Relaxed surfaces of TmPt3 (Pm-3m)

Miller indices refer to the conventional cell with roughly a = 4.0 Å. A slab's termination, or an adsorbate's site, needn't be the most stable one. Unless it was free, the lattice is the bulk crystal's, which may come from another functional.

A (111) slab (12 Pt and 4 Tm atoms), relaxed in RPBE:
16
Lattice="5.8254 0 0 2.9127 5.045 0 0 0 22.4347" pbc="T T F"
Tm 5.825 3.363 7.574
Pt 1.476 0.852 7.702
Pt 4.35 0.852 7.702
Pt 2.913 3.341 7.702
Tm 2.913 1.682 10.024
Pt 5.825 1.698 10.023
Pt 4.384 4.196 10.023
Pt 7.267 4.196 10.023
Tm 0 0 12.411
Pt 4.384 2.531 12.411
Pt 7.267 2.531 12.411
Pt 5.825 5.028 12.411
Pt 1.437 0.83 14.733
Pt 4.388 0.83 14.733
Pt 2.913 3.386 14.733
Tm 5.825 3.363 14.861

A (111) slab with CO added as an adsorbate (1 C, 1 O, 12 Pt and 4 Tm atoms), relaxed in RPBE with the first 8 atoms held:
18
Lattice="5.8254 0 0 2.9127 5.045 0 0 0 22.4347" pbc="T T F"
Tm 5.825 3.363 6.324
Pt 1.476 0.852 6.452
Pt 4.35 0.852 6.452
Pt 2.913 3.341 6.452
Tm 2.913 1.682 8.774
Pt 5.825 1.698 8.773
Pt 4.384 4.196 8.773
Pt 7.267 4.196 8.773
Tm 5.811 0.008 11.17
Pt 4.372 2.545 11.17
Pt 7.259 2.536 11.18
Pt 5.807 5.031 11.17
Pt 4.347 0.854 13.478
Pt 1.442 0.854 13.578
Pt 2.894 3.369 13.578
Tm 5.835 3.358 13.563
C 3.555 4.674 15.004
O 3.527 4.69 16.195

A (111) slab with CO added as an adsorbate (1 C, 1 O, 12 Pt and 4 Tm atoms), relaxed in RPBE with the first 8 atoms held:
18
Lattice="5.8254 0 0 2.9127 5.045 0 0 0 22.4347" pbc="T T F"
Tm 5.825 3.363 6.324
Pt 1.476 0.852 6.452
Pt 4.35 0.852 6.452
Pt 2.913 3.341 6.452
Tm 2.913 1.682 8.774
Pt 5.825 1.698 8.773
Pt 4.384 4.196 8.773
Pt 7.267 4.196 8.773
Tm 0 0 11.169
Pt 4.385 2.532 11.172
Pt 7.266 2.532 11.171
Pt 5.825 5.027 11.171
Pt 1.452 0.839 13.561
Pt 4.372 0.839 13.56
Pt 2.912 3.367 13.561
Tm 5.825 3.363 13.551
C 0 0 14.879
O 5.825 0 16.08

A (111) slab with CO added as an adsorbate (1 C, 1 O, 12 Pt and 4 Tm atoms), relaxed in RPBE with the first 8 atoms held:
18
Lattice="5.8254 0 0 2.9127 5.045 0 0 0 22.4347" pbc="T T F"
Tm 5.825 3.363 6.324
Pt 1.476 0.852 6.452
Pt 4.35 0.852 6.452
Pt 2.913 3.341 6.452
Tm 2.913 1.682 8.774
Pt 5.825 1.698 8.773
Pt 4.384 4.196 8.773
Pt 7.267 4.196 8.773
Tm 2.937 5.031 11.145
Pt 4.409 2.49 11.193
Pt 7.273 2.527 11.159
Pt 5.874 5.026 11.192
Pt 1.376 0.848 13.46
Pt 2.866 3.429 13.459
Pt 4.225 0.923 13.639
Tm 5.781 3.388 13.563
C 4.466 0.784 15.486
O 4.603 0.706 16.639
